Relaxed surfaces of AcSnRh2 (Cmcm)

Miller indices refer to the conventional cell with roughly a = 4.4 Å, b = 19.5 Å, c = 4.4 Å. A slab's termination, or an adsorbate's site, needn't be the most stable one. Unless it was free, the lattice is the bulk crystal's, which may come from another functional.

A (010) slab (2 Ac, 4 Rh and 2 Sn atoms), relaxed in r2SCAN with the first 4 atoms held:
8
Lattice="4.4197 0 0 0 4.3963 0 0 0 23.6889" pbc="T T F"
Ac 0 3.297 6.817
Rh 2.21 1.099 7.687
Rh 2.21 3.297 9.09
Ac 0 1.099 10.181
Sn 2.21 3.297 11.745
Rh 2.21 1.099 13.118
Rh 0 3.297 13.087
Sn 0 1.099 14.487

A (010) slab (2 Ac, 4 Rh and 2 Sn atoms), relaxed in r2SCAN with the first 4 atoms held:
8
Lattice="4.4197 0 0 0 4.3963 0 0 0 23.6889" pbc="T T F"
Sn 0 1.099 6.701
Rh 2.21 1.099 8.071
Rh 0 3.297 8.101
Sn 2.21 3.297 9.443
Ac 0 1.099 10.922
Rh 2.21 3.297 12.139
Rh 2.21 1.099 13.467
Ac 0 3.297 14.338

A (010) slab with H2O added as an adsorbate (4 Ac, 2 H, 1 O, 8 Rh and 4 Sn atoms), relaxed in r2SCAN with the first 8 atoms held:
19
Lattice="4.4197 4.3963 0 -4.4197 4.3963 0 0 0 23.6889" pbc="T T F"
Sn 0 1.099 6.701
Sn 0 5.495 6.701
Rh 0 3.297 8.101
Rh -2.21 5.495 8.071
Rh 2.21 5.495 8.071
Rh 0 7.694 8.101
Sn -2.21 3.297 9.443
Sn 2.21 3.297 9.443
Ac 0.005 1.098 10.893
Ac 0.015 5.495 11.008
Rh 2.25 3.19 12.124
Rh -2.169 3.408 12.125
Rh 2.417 5.497 13.181
Rh -1.908 5.497 13.59
Ac 0.094 3.066 14.446
Ac 0.099 7.924 14.444
H -1.298 5.499 15.135
O 0.153 1.097 16.016
H 1.026 1.103 16.435

A (010) slab with H2O added as an adsorbate (4 Ac, 2 H, 1 O, 8 Rh and 4 Sn atoms), relaxed in r2SCAN with the first 8 atoms held:
19
Lattice="4.4197 4.3963 0 -4.4197 4.3963 0 0 0 23.6889" pbc="T T F"
Sn 0 1.099 6.701
Sn 0 5.495 6.701
Rh 0 3.297 8.101
Rh -2.21 5.495 8.071
Rh 2.21 5.495 8.071
Rh 0 7.694 8.101
Sn -2.21 3.297 9.443
Sn 2.21 3.297 9.443
Ac 0.007 1.097 10.937
Ac 0.007 5.498 10.937
Rh -2.227 3.297 12.118
Rh 2.234 3.297 12.131
Rh -2.131 5.506 13.519
Rh 2.289 5.485 13.519
Ac 0.101 7.694 14.308
Ac 0.031 3.297 14.368
H 1.915 2.521 16.542
H 1.915 4.073 16.542
O 1.366 3.297 16.77

A (010) slab with NH3 added as an adsorbate (4 Ac, 3 H, 1 N, 8 Rh and 4 Sn atoms), relaxed in r2SCAN with the first 8 atoms held:
20
Lattice="4.4197 4.3963 0 -4.4197 4.3963 0 0 0 23.6889" pbc="T T F"
Sn 0 1.099 6.701
Sn 0 5.495 6.701
Rh 0 3.297 8.101
Rh -2.21 5.495 8.071
Rh 2.21 5.495 8.071
Rh 0 7.694 8.101
Sn -2.21 3.297 9.443
Sn 2.21 3.297 9.443
Ac 0.008 1.096 10.943
Ac 0.008 5.499 10.943
Rh -2.223 3.297 12.124
Rh 2.248 3.297 12.123
Rh -2.127 5.502 13.513
Rh 2.292 5.489 13.513
Ac 0.063 7.694 14.316
Ac 0.057 3.297 14.381
N 0.78 3.297 17.113
H 1.38 2.478 17.192
H 1.38 4.116 17.192
H 0.139 3.297 17.899

A (131) slab (8 Ac, 16 Rh and 8 Sn atoms), relaxed in r2SCAN:
32
Lattice="6.2339 0 0 1.5336 10.5465 0 0 0 25.7372" pbc="T T F"
Sn 5.409 5.049 7.825
Rh 6.897 9.335 8.617
Rh 3.767 3.283 8.791
Rh 0.922 3.378 8.805
Ac 2.289 6.519 8.752
Ac 3.93 10.419 8.936
Sn 5.513 1.366 9.143
Rh 5.359 7.328 9.118
Sn 2.373 3.795 10.876
Rh 3.925 8.173 11.114
Rh 0.793 1.75 11.295
Rh 3.962 1.749 11.305
Ac 5.483 5.191 11.32
Ac 7.018 9.163 11.446
Rh 2.372 6.2 11.858
Sn 3.9 10.51 12.379
Sn 5.501 2.292 13.358
Rh 7.029 6.603 13.879
Ac 2.383 3.64 14.291
Rh 0.84 0.506 14.442
Rh 3.905 0.507 14.433
Ac 3.917 7.612 14.417
Rh 5.475 4.629 14.624
Sn 7.028 9.007 14.861
Sn 2.354 0.89 16.594
Rh 4.042 5.474 16.619
Ac 5.471 2.384 16.801
Rh 2.245 9.425 16.933
Rh 5.633 9.519 16.946
Ac 7.112 6.284 16.985
Rh 2.503 3.467 17.12
Sn 3.992 7.753 17.912

A (131) slab with H2O added as an adsorbate (8 Ac, 2 H, 1 O, 16 Rh and 8 Sn atoms), relaxed in r2SCAN with the first 16 atoms held:
35
Lattice="6.2339 0 0 1.5336 10.5465 0 0 0 25.7372" pbc="T T F"
Sn 5.409 5.049 6.575
Rh 6.897 9.335 7.367
Rh 3.767 3.283 7.541
Ac 2.289 6.519 7.502
Rh 0.922 3.378 7.555
Ac 3.93 10.419 7.686
Sn 5.513 1.366 7.893
Rh 5.359 7.328 7.868
Sn 2.373 3.795 9.626
Rh 3.925 8.173 9.864
Rh 0.793 1.75 10.045
Rh 3.962 1.749 10.055
Ac 5.483 5.191 10.07
Ac 7.018 9.163 10.196
Rh 2.372 6.2 10.608
Sn 3.9 10.51 11.129
Sn 5.497 2.288 12.115
Rh 7.047 6.6 12.62
Ac 2.381 3.615 13.036
Rh 0.829 0.486 13.173
Rh 3.922 0.475 13.167
Ac 3.938 7.612 13.205
Rh 5.483 4.656 13.304
Sn 7.045 8.99 13.653
Sn 2.355 0.833 15.299
Rh 4.077 5.33 15.362
Ac 5.49 2.324 15.632
Ac 7.117 6.229 15.738
Rh 2.371 9.282 15.663
Rh 5.509 9.363 15.662
Rh 2.462 3.395 15.868
Sn 3.999 7.558 16.715
H 7.196 10.452 17.438
O 5.349 0.763 17.825
H 4.457 0.552 18.134

A (131) slab with NH3 added as an adsorbate (8 Ac, 3 H, 1 N, 16 Rh and 8 Sn atoms), relaxed in r2SCAN with the first 16 atoms held:
36
Lattice="6.2339 0 0 1.5336 10.5465 0 0 0 25.7372" pbc="T T F"
Sn 5.409 5.049 6.575
Rh 6.897 9.335 7.367
Rh 3.767 3.283 7.541
Ac 2.289 6.519 7.502
Rh 0.922 3.378 7.555
Ac 3.93 10.419 7.686
Sn 5.513 1.366 7.893
Rh 5.359 7.328 7.868
Sn 2.373 3.795 9.626
Rh 3.925 8.173 9.864
Rh 0.793 1.75 10.045
Rh 3.962 1.749 10.055
Ac 5.483 5.191 10.07
Ac 7.018 9.163 10.196
Rh 2.372 6.2 10.608
Sn 3.9 10.51 11.129
Sn 5.5 2.29 12.113
Rh 7.046 6.61 12.617
Ac 2.383 3.619 13.038
Rh 0.838 0.493 13.179
Rh 3.921 0.48 13.171
Ac 3.935 7.618 13.205
Rh 5.478 4.665 13.301
Sn 7.05 8.998 13.652
Sn 2.363 0.837 15.315
Rh 4.081 5.327 15.372
Ac 5.495 2.326 15.628
Ac 7.126 6.23 15.721
Rh 2.368 9.293 15.67
Rh 5.531 9.384 15.67
Rh 2.449 3.407 15.878
Sn 4.01 7.57 16.706
H 5.29 0.036 17.702
N 5.464 0.983 18.065
H 6.352 0.935 18.555
H 4.74 1.173 18.75
